Computed properties of Sr2PtO4 (Imma)

Sr2PtO4 was modelled from Ca2PtO4 (Imma; itself a constructed crystal) by replacing Ca by Sr.

How was it computed?
r2SCAN: meta-GGA DFT (our DFT code), gave the structure
HSE06: hybrid DFT (our DFT code), at the r2SCAN geometry
PBEsol: plane-wave DFT (our DFT code), relaxed for itself

Computing times, on virtual CPUs of a shared AMD EPYC server
Method | k-points | One run
r2SCAN (our DFT code) | 6×6×6 | 2.5 min on 1 CPU
PBEsol (our DFT code) | 6×6×6 | 73 s on 1 CPU
r2SCAN+rVV10 (our DFT code) | 6×6×6 | 76 s on 1 CPU
MVS (VASP) | 6×6×6 | not given
HSE06 (our DFT code) | 3×3×3 | 96 s on 1 CPU
HSE12 (our DFT code) | 3×3×3 | 98 s on 1 CPU
One run is the wall time to compute the 14-atom cell from scratch, at fixed geometry with those k-points, plus any analysis of its bands, orbitals and charges, which differs between methods.

Spin-orbit coupling is left out of the properties listed below, though the crystal holds Pt.

Where are the atoms?
The crystal is orthorhombic (Imma). Its primitive cell in fractional coordinates:
a, b, c = 6.869, 6.869, 6.869 Å; α, β, γ = 123.28°, 119.34°, 87.78°
O 0.8154 0.2528 0.5626
O 0.1846 0.7472 0.4374
O 0.1901 0.2528 0.9374
O 0.8099 0.7472 0.0626
O 0.7941 0.2926 0.9985
O 0.2059 0.7074 0.0015
O 0.7941 0.7956 0.5015
O 0.2059 0.2044 0.4985
Sr 0.5 0 0.5
Sr 0 0 0
Sr 0.3623 0.6123 0.75
Sr 0.6377 0.3877 0.25
Pt 0 0.5 0
Pt 0 0 0.5

What does the calculation predict?
Band gap (eV): r2SCAN gives 1.32, HSE06 gives 2.62, PBEsol gives 0.94
Formation energy (eV/atom): r2SCAN gives −1.963, PBEsol gives −1.852
Volume per atom (Å³): r2SCAN gives 16.01, PBEsol gives 15.75
Bulk modulus (GPa): PBEsol gives 98

In r2SCAN the gap is indirect; the valence edge is mainly O p and Pt d; the conduction edge is mainly Pt d and O p.

What is known of its stability?
At 0 K, r2SCAN finds a vibration that is very soft or unstable, though PBEsol finds no imaginary vibration at the zone centre.